Relaxed structures: Fm-3m HfC(100) on I-42m V3S(110)

8 cells of HfC(100) on 3 of V3S(110), with [010] along [1-13]; the film is strained by +3.5% and +1.3% in the plane and −0.7% along its normal. The learned potential PET-MAD placed the film on the substrate, for up to three pairs of terminations. DFT then relaxed up to 6 Å on each side of the interface, with the rest of the substrate held and the rest of the film rigid, and the same atoms of each slab alone.

The interface (40 C, 40 Hf, 24 S and 72 V atoms), relaxed in r2SCAN+rVV10:
176
Lattice="6.7818 6.6343 0 -6.7818 6.6343 0 0 0 35.84" pbc="T T F"
V -3.554 6.63 6.599
V 0.967 6.63 6.599
V 5.488 6.63 6.599
S 0.061 1.863 6.732
S -2.196 4.764 6.727
S 2.325 4.764 6.727
S -2.2 8.497 6.732
S 2.321 8.497 6.732
S 0.064 11.399 6.727
V -2.222 2.426 6.9
V 2.299 2.426 6.9
V 0.041 4.202 6.904
V 0.038 9.06 6.9
V -2.219 10.836 6.904
V 2.302 10.836 6.904
V -5.602 6.63 7.695
V -1.081 6.63 7.695
V 3.44 6.63 7.695
V -1.141 1.239 8.939
V 1.056 2.585 8.949
V -3.401 5.39 8.94
V 1.12 5.39 8.94
V -3.402 7.873 8.939
V 1.119 7.873 8.939
V -1.205 9.22 8.949
V 3.316 9.22 8.949
V -1.14 12.025 8.94
V -1.206 4.04 8.956
V 3.315 4.04 8.956
V 1.054 10.674 8.956
V -5.555 6.633 10.169
V -1.034 6.633 10.169
V 3.487 6.633 10.169
S 0.015 1.897 10.888
S -2.244 4.738 10.893
S 2.277 4.738 10.893
S -2.246 8.531 10.888
S 2.276 8.531 10.888
S 0.016 11.373 10.893
V -2.261 2.373 11.296
V 2.261 2.373 11.296
V 0 4.261 11.296
V 0 9.007 11.296
V -2.261 10.896 11.296
V 2.261 10.896 11.296
V -3.354 6.634 11.579
V 1.167 6.634 11.579
V 5.689 6.634 11.579
V -5.614 6.634 12.901
V -1.093 6.634 12.901
V 3.428 6.634 12.901
V 0 2.38 13.209
V -2.252 4.273 13.206
V 2.28 4.26 13.208
V -2.252 8.996 13.205
V 2.279 9.008 13.206
V 0.001 10.888 13.21
S -4.52 4.726 13.637
S 0.02 4.733 13.645
S 4.536 4.718 13.649
S -4.52 8.542 13.636
S 0.02 8.536 13.644
S 4.535 8.552 13.649
V -3.35 6.634 14.348
V 5.714 6.635 14.349
V 1.208 6.635 14.379
V 1.046 1.239 15.54
V -1.193 5.444 15.537
V -1.194 7.827 15.537
V 1.046 12.031 15.54
V -1.162 2.681 15.564
V -3.415 4.02 15.554
V 1.112 4.008 15.554
V 3.353 5.415 15.558
V 3.352 7.856 15.558
V -3.415 9.248 15.554
V 1.11 9.264 15.553
V -1.165 10.591 15.565
V -3.337 6.635 16.839
V 5.743 6.636 16.798
V 1.265 6.636 16.938
S -0.007 4.787 17.449
S -0.006 8.485 17.449
S -4.604 4.819 17.505
S -4.604 8.452 17.506
S 4.688 4.741 17.554
S 4.688 8.532 17.553
V 2.444 4.146 17.753
V 2.446 9.126 17.755
V -2.363 4.231 17.856
V -2.364 9.041 17.855
V 0.131 2.682 18.133
V -1.226 6.637 18.117
V 0.131 10.589 18.135
V -6.024 6.636 18.248
V 3.404 6.637 18.192
C -3.238 3.331 20.045
C -3.238 9.943 20.046
C -6.562 6.638 20.124
Hf -1.596 1.657 20.212
C 0.145 3.229 20.172
Hf 1.732 4.996 20.249
C -3.085 6.638 20.215
C 0.051 6.638 20.187
C 3.484 6.637 20.152
Hf 1.732 8.28 20.25
C 0.145 10.045 20.172
Hf -1.595 11.619 20.213
Hf -4.793 4.964 20.253
Hf -4.794 8.312 20.253
Hf -1.511 4.948 20.375
Hf -1.511 8.327 20.375
C -1.554 1.648 22.448
C -1.554 11.628 22.448
Hf -3.241 3.299 22.506
Hf 0.155 3.274 22.48
C -4.912 4.986 22.465
C -1.548 4.957 22.522
C 1.841 4.979 22.451
Hf -6.621 6.638 22.465
Hf -3.224 6.638 22.522
Hf 0.155 6.638 22.53
Hf 3.539 6.638 22.482
C -4.912 8.29 22.465
C -1.548 8.319 22.522
C 1.841 8.298 22.451
Hf -3.241 9.977 22.505
Hf 0.155 10.002 22.481
Hf -1.542 1.662 24.774
C -3.237 3.321 24.774
C 0.154 3.321 24.774
Hf -4.933 4.979 24.774
Hf -1.542 4.979 24.774
Hf 1.849 4.979 24.774
C -6.628 6.638 24.774
C -3.237 6.638 24.774
C 0.154 6.638 24.774
C 3.545 6.638 24.774
Hf -4.933 8.297 24.774
Hf -1.542 8.297 24.774
Hf 1.849 8.297 24.774
C -3.237 9.955 24.774
C 0.154 9.955 24.774
Hf -1.542 11.614 24.774
Hf -3.236 3.322 27.041
Hf 0.155 3.322 27.041
Hf -6.627 6.64 27.041
Hf -3.236 6.64 27.041
Hf 0.155 6.64 27.041
Hf 3.546 6.64 27.041
Hf -3.236 9.957 27.041
Hf 0.155 9.957 27.041
C -1.544 1.66 27.087
C -4.935 4.977 27.087
C -1.544 4.977 27.087
C 1.847 4.977 27.087
C -4.935 8.294 27.087
C -1.544 8.294 27.087
C 1.847 8.294 27.087
C -1.544 11.611 27.087
Hf -1.542 1.663 29.277
C -3.239 3.318 29.35
C 0.152 3.318 29.35
Hf -4.933 4.98 29.277
Hf -1.542 4.98 29.277
Hf 1.849 4.98 29.277
C -6.63 6.635 29.35
C -3.239 6.635 29.35
C 0.152 6.635 29.35
C 3.543 6.635 29.35
Hf -4.933 8.297 29.277
Hf -1.542 8.297 29.277
Hf 1.849 8.297 29.277
C -3.239 9.952 29.35
C 0.152 9.952 29.35
Hf -1.542 11.614 29.277

The strained slab of Fm-3m HfC(100) alone (40 C and 40 Hf atoms), relaxed in r2SCAN+rVV10:
80
Lattice="6.7818 6.6343 0 -6.7818 6.6343 0 0 0 22.4" pbc="T T F"
C -3.236 3.321 6.627
C 0.154 3.321 6.627
C -6.627 6.638 6.627
C -3.236 6.638 6.627
C 0.155 6.638 6.627
C 3.546 6.638 6.627
C -3.236 9.955 6.627
C 0.154 9.955 6.627
Hf -1.54 1.665 6.697
Hf -4.931 4.982 6.697
Hf -1.54 4.982 6.697
Hf 1.851 4.982 6.697
Hf -4.931 8.299 6.697
Hf -1.54 8.299 6.697
Hf 1.851 8.299 6.697
Hf -1.54 11.616 6.697
C -1.54 1.664 8.891
Hf -3.235 3.323 8.922
Hf 0.156 3.323 8.922
C -4.931 4.981 8.891
C -1.54 4.981 8.891
C 1.851 4.981 8.89
Hf -6.626 6.641 8.922
Hf -3.235 6.641 8.922
Hf 0.156 6.641 8.922
Hf 3.547 6.641 8.922
C -4.931 8.298 8.891
C -1.54 8.298 8.891
C 1.851 8.298 8.891
Hf -3.235 9.958 8.922
Hf 0.156 9.958 8.922
C -1.54 11.615 8.89
Hf -1.54 1.665 11.201
C -3.235 3.323 11.201
C 0.155 3.323 11.201
Hf -4.931 4.982 11.201
Hf -1.54 4.982 11.201
Hf 1.851 4.982 11.201
C -6.626 6.64 11.201
C -3.235 6.64 11.201
C 0.155 6.64 11.201
C 3.546 6.64 11.201
Hf -4.931 8.299 11.201
Hf -1.54 8.299 11.201
Hf 1.851 8.299 11.201
C -3.235 9.957 11.201
C 0.155 9.957 11.201
Hf -1.54 11.616 11.201
C -1.542 1.662 13.514
Hf -3.234 3.325 13.467
Hf 0.157 3.325 13.467
C -4.933 4.979 13.514
C -1.542 4.979 13.514
C 1.848 4.979 13.514
Hf -6.625 6.642 13.467
Hf -3.234 6.642 13.467
Hf 0.157 6.642 13.467
Hf 3.548 6.642 13.467
C -4.933 8.297 13.514
C -1.542 8.297 13.514
C 1.848 8.297 13.514
Hf -3.234 9.959 13.467
Hf 0.157 9.959 13.467
C -1.542 11.614 13.514
Hf -1.54 1.665 15.704
Hf -4.931 4.982 15.704
Hf -1.54 4.982 15.704
Hf 1.851 4.982 15.704
Hf -4.931 8.299 15.704
Hf -1.54 8.299 15.704
Hf 1.851 8.299 15.704
Hf -1.54 11.616 15.704
C -3.237 3.32 15.776
C 0.154 3.32 15.776
C -6.628 6.637 15.776
C -3.237 6.637 15.776
C 0.154 6.637 15.776
C 3.545 6.637 15.776
C -3.237 9.954 15.776
C 0.154 9.954 15.776
